Relaxed structures from a DFT study of S substituting for Al at the coincidence interface of Al3Sc(111) with two sheets of graphene

They can include metastable forms and reference structures, such as a clean host or a free molecule. Learned potentials proposed many of the starting structures, and made any amorphous part.

A periodic cell (Al80SSc27), relaxed in r2SCAN+rVV10:
108
Lattice="12.2402 0 0 0 12.2402 0 0 0 12.2402" pbc="T T T"
Sc 12.226 0.071 0.05
Sc 12.225 3.989 0.051
S 0.492 2.039 2.018
Al 4.085 2.03 2.008
Al 8.11 2.029 2.006
Al 2.132 4.103 2.007
Al 6.099 4.068 2.007
Al 10.117 4.089 2.008
Al 4.086 6.124 2.008
Al 8.153 6.112 2.008
Al 12.217 6.087 2.008
Al 2.029 8.149 2.007
Al 6.11 8.15 2.008
Al 10.185 8.15 2.008
Al 4.083 10.175 2.007
Al 8.152 10.189 2.007
Al 12.218 10.216 2.008
Al 2.131 12.195 2.008
Al 6.098 12.231 2.006
Al 10.116 12.214 2.008
Sc 12.225 0.072 3.966
Al 6.098 2.03 4.046
Sc 12.225 3.986 3.964
Al 10.188 6.1 4.05
Sc 8.15 8.152 4.048
Sc 12.229 8.151 4.038
Al 2.131 2.029 4.081
Al 10.114 2.03 4.068
Sc 4.076 4.078 4.057
Sc 8.124 4.076 4.054
Al 2.02 6.1 4.055
Al 6.111 6.117 4.051
Sc 4.067 8.149 4.052
Al 2.021 10.197 4.055
Al 6.109 10.183 4.053
Al 10.188 10.201 4.051
Sc 4.075 12.221 4.057
Sc 8.123 12.224 4.054
Al 4.086 2.03 6.102
Al 8.15 2.03 6.09
Al 12.221 2.03 6.066
Al 2.019 4.075 6.078
Al 6.11 4.074 6.094
Al 10.188 4.072 6.077
Al 4.063 6.114 6.093
Al 8.154 6.111 6.089
Al 12.225 6.094 6.072
Al 10.196 8.149 6.082
Al 2.02 8.15 6.087
Al 6.109 8.15 6.092
Al 4.063 10.184 6.093
Al 8.152 10.188 6.089
Al 12.227 10.205 6.074
Al 2.02 12.223 6.08
Al 6.109 12.226 6.094
Al 10.189 12.228 6.079
Al 2.026 2.03 8.128
Al 6.11 2.03 8.128
Al 10.185 2.03 8.127
Sc 4.068 4.075 8.126
Sc 8.15 4.07 8.128
Sc 12.229 4.061 8.128
Al 2.019 6.109 8.128
Al 6.11 6.114 8.127
Al 10.196 6.105 8.128
Sc 4.061 8.149 8.127
Sc 12.224 8.15 8.128
Sc 8.161 8.15 8.128
Al 2.019 10.191 8.129
Al 6.108 10.186 8.127
Al 10.196 10.195 8.128
Sc 4.067 12.225 8.127
Sc 8.149 12.23 8.128
Sc 12.229 12.239 8.128
Al 4.084 2.03 10.153
Al 8.151 2.03 10.167
Al 12.223 2.03 10.192
Al 2.02 4.076 10.175
Al 6.11 4.074 10.16
Al 10.189 4.074 10.179
Al 4.063 6.116 10.162
Al 8.154 6.111 10.166
Al 12.227 6.094 10.182
Al 6.107 8.149 10.163
Al 10.196 8.149 10.173
Al 2.021 8.15 10.169
Al 4.064 10.184 10.162
Al 8.152 10.19 10.166
Al 12.226 10.205 10.183
Al 2.02 12.223 10.175
Al 6.108 12.225 10.161
Al 10.19 12.227 10.179
Al 2.131 2.03 12.172
Al 6.099 2.029 12.208
Al 10.116 2.031 12.193
Sc 4.076 4.079 12.199
Sc 8.124 4.075 12.201
Al 2.02 6.101 12.2
Al 6.109 6.116 12.204
Al 10.189 6.101 12.205
Sc 4.067 8.149 12.203
Sc 8.149 8.151 12.208
Sc 12.229 8.15 12.217
Al 2.02 10.198 12.199
Al 6.107 10.184 12.203
Al 10.189 10.201 12.205
Sc 4.074 12.221 12.198
Sc 8.122 12.225 12.201

A periodic cell (Al53C64SSc18), relaxed in r2SCAN+rVV10 with the first 44 atoms held:
136
Lattice="8.6554 4.9972 0 -8.6554 4.9972 0 0 0 22.6063" pbc="T T T"
C -0.731 1.244 16.466
C 2.155 1.244 16.472
C -2.894 2.493 16.453
C -0.009 2.493 16.47
C 1.433 2.492 16.475
C 4.319 2.493 16.47
C -5.058 3.741 16.466
C -2.172 3.741 16.467
C -0.73 3.742 16.472
C 2.155 3.742 16.477
C 3.598 3.743 16.466
C 6.482 3.743 16.467
C -7.221 4.992 16.475
C -4.337 4.991 16.477
C -2.893 4.991 16.479
C -0.01 4.992 16.477
C 1.433 4.992 16.479
C 4.319 4.992 16.453
C 5.761 4.992 16.453
C 8.646 4.992 16.477
C -5.058 6.242 16.475
C -2.172 6.242 16.477
C -0.73 6.241 16.475
C 2.155 6.242 16.467
C 3.598 6.241 16.453
C 6.482 6.241 16.453
C -2.894 7.49 16.472
C -0.008 7.489 16.477
C 1.434 7.49 16.472
C 4.319 7.49 16.453
C -0.73 8.739 16.479
C 2.155 8.739 16.47
Al -2.2 2.061 20.087
Al 0.738 2.064 20.078
Al -6.503 4.604 20.078
Al -0.728 4.604 20.079
Al 5.04 4.607 20.087
Al -5.081 7.057 20.078
Al -2.149 7.057 20.079
Al 0.686 7.061 20.079
Al 3.625 7.058 20.087
Sc -3.615 4.575 20.22
Sc 2.155 4.575 20.22
Sc 7.925 4.575 20.22
Al -0.733 1.246 2.303
Sc 2.15 1.252 2.301
Al 3.597 3.746 2.313
Al 6.476 3.745 2.315
Al -5.06 3.751 2.306
Al -2.178 3.752 2.305
Al 0.718 3.752 2.302
Sc -0.731 6.249 2.302
Al 2.153 6.244 2.303
Sc 5.039 6.243 2.307
Al -3.618 6.25 2.308
Al 0.7 8.749 2.3
Al -2.173 2.084 4.656
Al 0.719 2.085 4.67
Al 3.603 2.093 4.665
Al -6.507 4.595 4.673
Sc -3.619 4.584 4.658
Al -0.731 4.593 4.671
Sc 2.152 4.586 4.674
Al 5.037 4.576 4.695
Sc 7.92 4.585 4.674
Al -2.184 7.089 4.666
Al 0.701 7.082 4.671
Al 3.593 7.082 4.659
Sc -0.724 2.916 6.981
Al -3.62 2.958 7.031
Al -5.086 5.393 7.01
Al -2.154 5.392 7.01
Sc 2.139 7.913 6.984
Al 0.686 0.416 7.102
Al 2.162 2.956 7.075
Al 0.731 5.413 7.101
Al 3.585 5.419 7.054
Al 6.488 5.419 7.056
Sc -3.619 7.867 7.111
Al -0.747 7.954 7.076
Sc 5.035 6.386 9.341
Sc 2.311 1.342 9.405
Sc -0.897 6.34 9.403
Al -0.657 1.354 9.537
Al -5.076 3.762 9.453
Al -2.168 3.767 9.453
Al 0.744 3.835 9.534
Al 3.542 4.01 9.5
Al 6.527 4.012 9.513
Al 2.074 6.35 9.542
Al 0.671 8.834 9.528
S -3.621 7.067 9.728
C 0.114 0.137 13.131
C -2.048 1.387 13.122
C 0.835 1.387 13.121
C 2.279 1.387 13.109
C -4.213 2.637 13.119
C -1.327 2.636 13.13
C 0.114 2.637 13.13
C 3.001 2.637 13.12
C 4.443 2.636 13.132
C -6.377 3.885 13.13
C -3.491 3.886 13.126
C -2.049 3.885 13.132
C 0.836 3.886 13.135
C 2.278 3.887 13.132
C 5.164 3.885 13.128
C 6.606 3.886 13.129
C -5.654 5.133 13.115
C -4.212 5.135 13.125
C -1.327 5.134 13.135
C 0.115 5.135 13.143
C 2.999 5.135 13.134
C 4.442 5.134 13.122
C 7.328 5.135 13.13
C -3.492 6.384 13.131
C -2.05 6.384 13.131
C 0.836 6.384 13.145
C 2.278 6.384 13.138
C 5.164 6.384 13.112
C -1.327 7.633 13.133
C 0.115 7.633 13.143
C 3 7.633 13.13
C 0.837 8.882 13.136
Al 0.731 0.429 22.515
Al -3.617 2.886 22.519
Al 2.154 2.888 22.519
Al -5.081 5.428 22.515
Al -2.152 5.429 22.515
Al 0.692 5.425 22.517
Al 3.62 5.427 22.517
Al 6.461 5.425 22.518
Al -0.732 7.885 22.52
Sc -0.73 2.917 22.581
Sc 5.039 2.916 22.583
Sc 2.153 7.914 22.58

A periodic cell (Al53C64SSc18), relaxed in r2SCAN+rVV10 with the first 44 atoms held:
136
Lattice="8.6554 4.9972 0 -8.6554 4.9972 0 0 0 22.6063" pbc="T T T"
C -0.731 1.244 16.466
C 2.155 1.244 16.472
C -2.894 2.493 16.453
C -0.009 2.493 16.47
C 1.433 2.492 16.475
C 4.319 2.493 16.47
C -5.058 3.741 16.466
C -2.172 3.741 16.467
C -0.73 3.742 16.472
C 2.155 3.742 16.477
C 3.598 3.743 16.466
C 6.482 3.743 16.467
C -7.221 4.992 16.475
C -4.337 4.991 16.477
C -2.893 4.991 16.479
C -0.01 4.992 16.477
C 1.433 4.992 16.479
C 4.319 4.992 16.453
C 5.761 4.992 16.453
C 8.646 4.992 16.477
C -5.058 6.242 16.475
C -2.172 6.242 16.477
C -0.73 6.241 16.475
C 2.155 6.242 16.467
C 3.598 6.241 16.453
C 6.482 6.241 16.453
C -2.894 7.49 16.472
C -0.008 7.489 16.477
C 1.434 7.49 16.472
C 4.319 7.49 16.453
C -0.73 8.739 16.479
C 2.155 8.739 16.47
Al -2.2 2.061 20.087
Al 0.738 2.064 20.078
Al -6.503 4.604 20.078
Al -0.728 4.604 20.079
Al 5.04 4.607 20.087
Al -5.081 7.057 20.078
Al -2.149 7.057 20.079
Al 0.686 7.061 20.079
Al 3.625 7.058 20.087
Sc -3.615 4.575 20.22
Sc 2.155 4.575 20.22
Sc 7.925 4.575 20.22
Sc 2.151 1.249 2.308
Al -0.728 1.267 2.31
Al -5.071 3.74 2.311
Al -2.174 3.749 2.304
Al 0.722 3.759 2.316
Al 3.576 3.761 2.334
Al 6.47 3.756 2.299
Al 2.151 6.235 2.314
Al -3.627 6.253 2.296
Sc -0.742 6.254 2.281
Sc 5.038 6.252 2.308
Al 0.712 8.747 2.302
Sc -3.632 4.567 4.647
Al -0.77 4.583 4.608
Sc 7.933 4.607 4.647
Al -2.18 7.086 4.63
Al 0.693 7.117 4.606
Al -2.161 2.088 4.685
Al 0.73 2.098 4.685
Al 3.6 2.084 4.662
Al -6.497 4.572 4.688
Al 5.042 4.583 4.665
Al 3.597 7.061 4.686
Sc 2.112 4.609 4.81
Sc -0.592 3.045 7.024
Al -2.254 5.377 6.986
Sc 2.112 7.735 7.02
Sc -3.557 7.883 6.976
Al -0.732 8.007 6.984
Al 2.295 2.815 7.129
Al -3.581 2.905 7.071
Al -5.008 5.313 7.076
Al 3.761 5.348 7.131
Al -7.912 5.393 7.07
Al 6.6 5.427 7.078
S 1.143 5.177 7.32
Sc -0.533 6.14 9.065
Sc -6.41 6.172 9.403
Sc 5.158 6.216 9.406
Al -0.631 1.196 9.507
Al -4.955 3.698 9.504
Al 3.736 3.673 9.527
Al -2.097 3.751 9.46
Al -3.504 6.16 9.465
Al -2.035 8.704 9.469
Al 0.755 8.688 9.452
Al 0.879 3.662 9.692
Al 2.318 6.155 9.684
C 0.109 0.177 13.137
C -2.053 1.427 13.122
C 0.83 1.426 13.127
C 2.273 1.427 13.118
C -4.219 2.678 13.122
C -1.333 2.676 13.129
C 0.108 2.676 13.132
C 2.995 2.677 13.125
C 4.437 2.676 13.132
C -6.383 3.925 13.136
C -3.497 3.926 13.129
C -2.055 3.926 13.132
C 0.83 3.926 13.134
C 2.273 3.926 13.133
C 5.159 3.924 13.132
C 6.601 3.925 13.138
C -5.66 5.173 13.123
C -4.218 5.175 13.13
C -1.333 5.175 13.14
C 0.108 5.176 13.142
C 2.994 5.174 13.131
C 4.436 5.174 13.122
C 7.323 5.174 13.134
C -3.496 6.424 13.134
C -2.055 6.424 13.141
C 0.829 6.424 13.144
C 2.272 6.424 13.136
C 5.159 6.424 13.112
C -1.333 7.673 13.145
C 0.108 7.673 13.148
C 2.994 7.674 13.133
C 0.83 8.922 13.142
Al 0.737 0.436 22.51
Al -3.62 2.881 22.514
Al 2.151 2.894 22.526
Al -5.082 5.428 22.519
Al -2.153 5.428 22.512
Al 0.692 5.425 22.519
Al 3.611 5.426 22.525
Al 6.459 5.427 22.519
Al -0.733 7.884 22.513
Sc -0.731 2.915 22.579
Sc 5.033 2.918 22.577
Sc 2.154 7.912 22.578

A periodic cell (Al53C64SSc18), relaxed in r2SCAN+rVV10 with the first 44 atoms held:
136
Lattice="8.6554 4.9972 0 -8.6554 4.9972 0 0 0 22.6063" pbc="T T T"
C -0.731 1.244 16.466
C 2.155 1.244 16.472
C -2.894 2.493 16.453
C -0.009 2.493 16.47
C 1.433 2.492 16.475
C 4.319 2.493 16.47
C -5.058 3.741 16.466
C -2.172 3.741 16.467
C -0.73 3.742 16.472
C 2.155 3.742 16.477
C 3.598 3.743 16.466
C 6.482 3.743 16.467
C -7.221 4.992 16.475
C -4.337 4.991 16.477
C -2.893 4.991 16.479
C -0.01 4.992 16.477
C 1.433 4.992 16.479
C 4.319 4.992 16.453
C 5.761 4.992 16.453
C 8.646 4.992 16.477
C -5.058 6.242 16.475
C -2.172 6.242 16.477
C -0.73 6.241 16.475
C 2.155 6.242 16.467
C 3.598 6.241 16.453
C 6.482 6.241 16.453
C -2.894 7.49 16.472
C -0.008 7.489 16.477
C 1.434 7.49 16.472
C 4.319 7.49 16.453
C -0.73 8.739 16.479
C 2.155 8.739 16.47
Al -2.2 2.061 20.087
Al 0.738 2.064 20.078
Al -6.503 4.604 20.078
Al -0.728 4.604 20.079
Al 5.04 4.607 20.087
Al -5.081 7.057 20.078
Al -2.149 7.057 20.079
Al 0.686 7.061 20.079
Al 3.625 7.058 20.087
Sc -3.615 4.575 20.22
Sc 2.155 4.575 20.22
Sc 7.925 4.575 20.22
Al -0.727 1.248 2.287
Sc 2.152 1.255 2.306
Al 0.69 3.748 2.311
Al 3.591 3.743 2.305
Al 6.476 3.743 2.305
Al -5.054 3.76 2.308
Al -2.19 3.761 2.308
Al -3.62 6.232 2.328
Al 2.141 6.245 2.286
Sc 5.035 6.242 2.287
Sc -0.738 6.251 2.306
Al 0.721 8.746 2.308
Al -2.131 2.053 4.565
Sc 7.938 4.585 4.65
Al 3.543 7.05 4.564
Al 0.702 2.095 4.684
Al 3.59 2.094 4.67
Al -6.492 4.597 4.683
Al -0.754 4.598 4.684
Sc 2.127 4.585 4.651
Al 5.032 4.593 4.663
Al -2.178 7.091 4.67
Al 0.71 7.093 4.685
Sc -3.623 4.529 4.801
Sc -0.931 2.955 7.009
Sc 5.033 2.963 7.005
S -3.625 3.066 7.008
Al 3.484 5.314 7.01
Al 6.58 5.314 7.012
Sc 2.34 7.947 7.004
Al 0.703 0.441 7.07
Al 2.077 2.969 7.066
Al 0.706 5.439 7.07
Al -5.085 5.556 7.119
Al -2.159 5.555 7.115
Al -0.668 7.966 7.064
Sc 5.029 6.464 9.042
Sc 2.128 1.35 9.397
Sc -0.723 6.345 9.395
Al -0.775 1.312 9.451
Al 0.705 3.843 9.511
Al 3.554 3.881 9.489
Al 6.506 3.88 9.492
Al 2.182 6.311 9.456
Al 0.698 8.842 9.505
Al -3.623 6.352 9.572
Al -5.084 3.916 9.671
Al -2.165 3.916 9.689
C 0.124 0.189 13.137
C -2.039 1.438 13.126
C 0.845 1.438 13.127
C 2.288 1.439 13.124
C -4.203 2.688 13.132
C -1.317 2.687 13.131
C 0.124 2.688 13.132
C 3.01 2.689 13.129
C 4.452 2.688 13.135
C -6.368 3.937 13.144
C -3.482 3.937 13.139
C -2.039 3.937 13.137
C 0.846 3.937 13.139
C 2.288 3.938 13.137
C 5.174 3.937 13.132
C 6.616 3.937 13.137
C -5.645 5.185 13.136
C -4.203 5.186 13.143
C -1.317 5.187 13.148
C 0.125 5.187 13.149
C 3.01 5.186 13.136
C 4.452 5.186 13.128
C 7.338 5.186 13.134
C -3.482 6.436 13.141
C -2.039 6.436 13.149
C 0.846 6.435 13.15
C 2.288 6.435 13.142
C 5.174 6.435 13.123
C -1.317 7.685 13.148
C 3.01 7.684 13.139
C 0.846 8.934 13.145
C 0.125 7.685 13.151
Al 0.739 0.434 22.509
Al -3.619 2.892 22.521
Al 2.152 2.889 22.521
Al -5.078 5.426 22.52
Al -2.159 5.426 22.521
Al 0.682 5.43 22.509
Al 3.615 5.428 22.51
Al 6.459 5.427 22.511
Al -0.734 7.885 22.522
Sc -0.732 2.919 22.575
Sc 5.037 2.914 22.582
Sc 2.151 7.916 22.573

A periodic cell (Al53C64SSc18), relaxed in r2SCAN+rVV10 with the first 44 atoms held:
136
Lattice="8.6554 4.9972 0 -8.6554 4.9972 0 0 0 22.6063" pbc="T T T"
C -0.731 1.244 16.466
C 2.155 1.244 16.472
C -2.894 2.493 16.453
C -0.009 2.493 16.47
C 1.433 2.492 16.475
C 4.319 2.493 16.47
C -5.058 3.741 16.466
C -2.172 3.741 16.467
C -0.73 3.742 16.472
C 2.155 3.742 16.477
C 3.598 3.743 16.466
C 6.482 3.743 16.467
C -7.221 4.992 16.475
C -4.337 4.991 16.477
C -2.893 4.991 16.479
C -0.01 4.992 16.477
C 1.433 4.992 16.479
C 4.319 4.992 16.453
C 5.761 4.992 16.453
C 8.646 4.992 16.477
C -5.058 6.242 16.475
C -2.172 6.242 16.477
C -0.73 6.241 16.475
C 2.155 6.242 16.467
C 3.598 6.241 16.453
C 6.482 6.241 16.453
C -2.894 7.49 16.472
C -0.008 7.489 16.477
C 1.434 7.49 16.472
C 4.319 7.49 16.453
C -0.73 8.739 16.479
C 2.155 8.739 16.47
Al -2.2 2.061 20.087
Al 0.738 2.064 20.078
Al -6.503 4.604 20.078
Al -0.728 4.604 20.079
Al 5.04 4.607 20.087
Al -5.081 7.057 20.078
Al -2.149 7.057 20.079
Al 0.686 7.061 20.079
Al 3.625 7.058 20.087
Sc -3.615 4.575 20.22
Sc 2.155 4.575 20.22
Sc 7.925 4.575 20.22
Al -0.744 1.257 2.297
Sc 2.14 1.256 2.281
Al 3.595 3.748 2.304
Al 6.467 3.739 2.311
Al -5.052 3.758 2.317
Al -2.197 3.76 2.335
Al 0.698 3.756 2.299
Al -3.622 6.234 2.315
Sc 5.033 6.246 2.309
Sc -0.735 6.251 2.308
Al 2.154 6.263 2.311
Al 0.708 8.746 2.304
Al 0.701 2.088 4.63
Al 3.574 2.118 4.608
Al -6.544 4.583 4.609
Sc 2.159 4.607 4.648
Sc 7.904 4.566 4.648
Al -2.174 2.084 4.663
Al -0.732 4.582 4.666
Al 5.039 4.571 4.689
Al -2.178 7.06 4.687
Al 0.72 7.085 4.686
Al 3.611 7.094 4.685
Sc -3.662 4.608 4.811
Al 0.628 0.379 6.985
Sc -0.676 2.885 6.978
Al 2.149 3.008 6.984
Sc -3.662 7.735 7.021
Sc 2.287 8.039 7.022
Al -3.48 2.814 7.131
Al -2.013 5.348 7.133
Al 6.529 5.311 7.077
Al 0.826 5.425 7.08
Al 3.624 5.392 7.071
Al -0.7 7.902 7.073
S -4.628 5.172 7.325
Sc -6.308 6.139 9.064
Sc -0.617 6.215 9.408
Sc 5.126 6.171 9.404
Al -0.623 1.16 9.459
Al -2.039 3.673 9.537
Al 0.845 3.705 9.475
Al 3.635 3.686 9.451
Al 2.25 6.191 9.516
Al -2.074 8.697 9.512
Al 0.786 8.746 9.46
Al -4.896 3.66 9.678
Al -3.46 6.157 9.688
C 0.094 0.087 13.135
C -2.068 1.336 13.123
C 0.816 1.336 13.125
C 2.258 1.336 13.123
C -4.234 2.587 13.126
C -1.347 2.585 13.129
C 0.095 2.585 13.128
C 2.98 2.586 13.124
C 4.422 2.586 13.131
C -6.398 3.835 13.136
C -3.511 3.835 13.136
C -2.069 3.834 13.136
C 0.816 3.834 13.132
C 2.258 3.835 13.13
C 5.144 3.834 13.131
C 6.586 3.835 13.14
C -5.676 5.084 13.131
C -4.234 5.084 13.138
C -1.347 5.084 13.144
C 0.095 5.084 13.142
C 2.979 5.084 13.13
C 4.421 5.083 13.121
C 7.308 5.083 13.134
C -3.512 6.333 13.137
C -2.069 6.334 13.147
C 0.816 6.333 13.144
C 2.258 6.333 13.136
C 5.144 6.333 13.114
C -1.347 7.583 13.149
C 0.094 7.583 13.148
C 2.979 7.582 13.134
C 0.816 8.832 13.139
Al 0.73 0.431 22.512
Al -3.621 2.894 22.527
Al 2.151 2.887 22.513
Al -5.08 5.424 22.519
Al -2.16 5.425 22.525
Al 0.687 5.427 22.518
Al 3.62 5.432 22.511
Al 6.457 5.427 22.52
Al -0.736 7.877 22.513
Sc -0.739 2.918 22.577
Sc 5.037 2.914 22.579
Sc 2.152 7.912 22.579

A periodic cell (Al53C64SSc18), relaxed in r2SCAN+rVV10 with the first 44 atoms held:
136
Lattice="8.6554 4.9972 0 -8.6554 4.9972 0 0 0 22.6063" pbc="T T T"
C -0.731 1.244 16.466
C 2.155 1.244 16.472
C -2.894 2.493 16.453
C -0.009 2.493 16.47
C 1.433 2.492 16.475
C 4.319 2.493 16.47
C -5.058 3.741 16.466
C -2.172 3.741 16.467
C -0.73 3.742 16.472
C 2.155 3.742 16.477
C 3.598 3.743 16.466
C 6.482 3.743 16.467
C -7.221 4.992 16.475
C -4.337 4.991 16.477
C -2.893 4.991 16.479
C -0.01 4.992 16.477
C 1.433 4.992 16.479
C 4.319 4.992 16.453
C 5.761 4.992 16.453
C 8.646 4.992 16.477
C -5.058 6.242 16.475
C -2.172 6.242 16.477
C -0.73 6.241 16.475
C 2.155 6.242 16.467
C 3.598 6.241 16.453
C 6.482 6.241 16.453
C -2.894 7.49 16.472
C -0.008 7.489 16.477
C 1.434 7.49 16.472
C 4.319 7.49 16.453
C -0.73 8.739 16.479
C 2.155 8.739 16.47
Al -2.2 2.061 20.087
Al 0.738 2.064 20.078
Al -6.503 4.604 20.078
Al -0.728 4.604 20.079
Al 5.04 4.607 20.087
Al -5.081 7.057 20.078
Al -2.149 7.057 20.079
Al 0.686 7.061 20.079
Al 3.625 7.058 20.087
Sc -3.615 4.575 20.22
Sc 2.155 4.575 20.22
Sc 7.925 4.575 20.22
Al -0.735 1.255 2.308
Sc 2.153 1.253 2.302
Al -2.175 3.747 2.313
Al 0.704 3.747 2.315
Al -5.055 3.752 2.303
Al 3.584 3.753 2.301
Al 6.478 3.752 2.307
Al -3.619 6.244 2.303
Sc -0.733 6.244 2.308
Al 2.151 6.244 2.304
Sc 5.034 6.25 2.301
Al 0.706 8.75 2.305
Al -2.17 2.095 4.665
Al 0.699 2.093 4.667
Al 3.584 2.087 4.671
Al -6.504 4.595 4.672
Sc -3.621 4.588 4.674
Al -0.735 4.577 4.696
Sc 2.147 4.587 4.675
Al 5.031 4.596 4.674
Sc 7.919 4.586 4.659
Al -2.179 7.083 4.66
Al 0.71 7.084 4.657
Al 3.602 7.084 4.671
Sc 5.022 2.917 6.986
Al -7.928 5.394 7.011
Al 6.45 5.395 7.01
Sc 2.157 7.915 6.983
Al -0.738 7.957 7.033
Sc -0.738 2.872 7.111
Al -3.612 2.957 7.075
Al 2.136 2.958 7.076
Al -5.042 5.415 7.1
Al -2.189 5.42 7.056
Al 0.714 5.421 7.057
Al 3.567 5.415 7.102
Sc -0.738 6.388 9.342
Sc 1.987 1.344 9.404
Sc 5.192 6.341 9.404
Al -5.029 3.837 9.525
Al 3.551 3.838 9.525
Al 6.462 3.766 9.461
Al -2.231 4.011 9.51
Al 0.755 4.012 9.512
Al -3.7 6.353 9.548
Al 2.226 6.354 9.546
Al 0.713 8.768 9.455
S -0.744 2.07 9.719
C 0.071 0.168 13.116
C -2.091 1.419 13.111
C 0.792 1.418 13.11
C 2.236 1.419 13.109
C -4.257 2.669 13.12
C -1.37 2.668 13.126
C 0.071 2.668 13.125
C 2.958 2.669 13.122
C 4.4 2.668 13.13
C -6.42 3.917 13.13
C -3.535 3.917 13.128
C -2.092 3.917 13.131
C 0.793 3.917 13.132
C 2.236 3.917 13.131
C 5.122 3.916 13.127
C 6.563 3.917 13.128
C -5.698 5.165 13.12
C -4.256 5.166 13.13
C -1.37 5.166 13.139
C 0.072 5.167 13.142
C 2.957 5.166 13.13
C 4.399 5.165 13.118
C 7.285 5.165 13.115
C -3.534 6.415 13.133
C -2.092 6.416 13.141
C 0.793 6.415 13.144
C 2.235 6.415 13.136
C 5.121 6.415 13.106
C -1.37 7.665 13.139
C 0.071 7.665 13.141
C 2.956 7.665 13.132
C 0.793 8.914 13.13
Al 0.732 0.433 22.515
Al -3.617 2.889 22.52
Al 2.152 2.889 22.52
Al -5.079 5.426 22.517
Al -2.15 5.428 22.517
Al 0.689 5.426 22.517
Al 3.615 5.426 22.516
Al 6.46 5.428 22.516
Al -0.732 7.883 22.519
Sc -0.732 2.917 22.583
Sc 5.038 2.917 22.581
Sc 2.154 7.915 22.581

A periodic cell (Al53C64SSc18), relaxed in r2SCAN+rVV10 with the first 44 atoms held:
136
Lattice="8.6554 4.9972 0 -8.6554 4.9972 0 0 0 22.6063" pbc="T T T"
C -0.731 1.244 16.466
C 2.155 1.244 16.472
C -2.894 2.493 16.453
C -0.009 2.493 16.47
C 1.433 2.492 16.475
C 4.319 2.493 16.47
C -5.058 3.741 16.466
C -2.172 3.741 16.467
C -0.73 3.742 16.472
C 2.155 3.742 16.477
C 3.598 3.743 16.466
C 6.482 3.743 16.467
C -7.221 4.992 16.475
C -4.337 4.991 16.477
C -2.893 4.991 16.479
C -0.01 4.992 16.477
C 1.433 4.992 16.479
C 4.319 4.992 16.453
C 5.761 4.992 16.453
C 8.646 4.992 16.477
C -5.058 6.242 16.475
C -2.172 6.242 16.477
C -0.73 6.241 16.475
C 2.155 6.242 16.467
C 3.598 6.241 16.453
C 6.482 6.241 16.453
C -2.894 7.49 16.472
C -0.008 7.489 16.477
C 1.434 7.49 16.472
C 4.319 7.49 16.453
C -0.73 8.739 16.479
C 2.155 8.739 16.47
Al -2.2 2.061 20.087
Al 0.738 2.064 20.078
Al -6.503 4.604 20.078
Al -0.728 4.604 20.079
Al 5.04 4.607 20.087
Al -5.081 7.057 20.078
Al -2.149 7.057 20.079
Al 0.686 7.061 20.079
Al 3.625 7.058 20.087
Sc -3.615 4.575 20.22
Sc 2.155 4.575 20.22
Sc 7.925 4.575 20.22
Al -0.739 1.261 2.313
Sc 2.144 1.257 2.305
Al -5.064 3.754 2.306
Al -2.177 3.752 2.308
Al 0.701 3.753 2.314
Al 3.585 3.757 2.304
Al 6.482 3.76 2.301
Al 2.147 6.246 2.3
Sc 5.034 6.25 2.302
Al -3.62 6.252 2.304
Sc -0.733 6.253 2.301
Al 0.7 8.755 2.303
Al -2.172 2.098 4.666
Al 0.698 2.098 4.696
Al 3.586 2.095 4.658
Al -6.512 4.591 4.656
Sc -3.624 4.592 4.657
Al -0.737 4.581 4.666
Sc 2.149 4.592 4.675
Al 5.034 4.598 4.671
Sc 7.917 4.591 4.674
Al -2.168 7.086 4.672
Al 0.698 7.083 4.669
Al 3.599 7.083 4.671
Al 0.698 0.427 7.047
Al -3.659 2.927 7.008
Al 2.146 2.939 7.05
Sc 5.03 2.939 6.983
Al -5.044 5.414 7.024
Al -2.195 5.461 7.008
Sc 2.136 7.924 6.98
Sc -0.785 2.958 7.11
Al 0.725 5.405 7.074
Al 3.572 5.411 7.103
Al 6.505 5.423 7.073
Al -0.733 7.953 7.105
Sc -6.401 6.203 9.337
Sc -0.753 6.084 9.398
Sc 5.18 6.366 9.4
Al -0.551 1.095 9.49
Al 0.946 3.687 9.505
Al -5.07 3.752 9.452
Al 3.705 3.786 9.537
Al 2.199 6.198 9.534
Al -3.617 6.278 9.461
Al 0.741 8.651 9.54
Al -2.097 8.752 9.534
S -1.48 3.362 9.73
C 0.124 0.143 13.136
C -2.038 1.394 13.119
C 0.845 1.393 13.123
C 2.288 1.393 13.116
C -4.204 2.644 13.113
C -1.318 2.643 13.13
C 0.123 2.643 13.129
C 3.01 2.643 13.123
C 4.452 2.643 13.132
C -6.368 3.891 13.132
C -3.481 3.893 13.123
C -2.04 3.891 13.13
C 0.846 3.891 13.127
C 2.288 3.892 13.129
C 5.174 3.891 13.13
C 6.616 3.892 13.137
C -5.645 5.14 13.121
C -4.203 5.142 13.128
C -1.319 5.141 13.129
C 0.124 5.141 13.131
C 3.009 5.141 13.128
C 4.451 5.14 13.119
C 7.338 5.14 13.132
C -3.482 6.39 13.133
C -2.04 6.391 13.137
C 0.846 6.391 13.142
C 2.288 6.391 13.134
C 5.173 6.39 13.105
C -1.318 7.64 13.145
C 0.124 7.64 13.148
C 3.009 7.64 13.128
C 0.846 8.889 13.141
Al 0.731 0.432 22.517
Al -3.616 2.886 22.519
Al 2.151 2.887 22.519
Al -5.084 5.428 22.517
Al -2.149 5.428 22.515
Al 0.69 5.427 22.517
Al 3.615 5.427 22.517
Al 6.46 5.427 22.518
Al -0.733 7.886 22.517
Sc -0.731 2.915 22.582
Sc 5.038 2.914 22.579
Sc 2.153 7.913 22.579
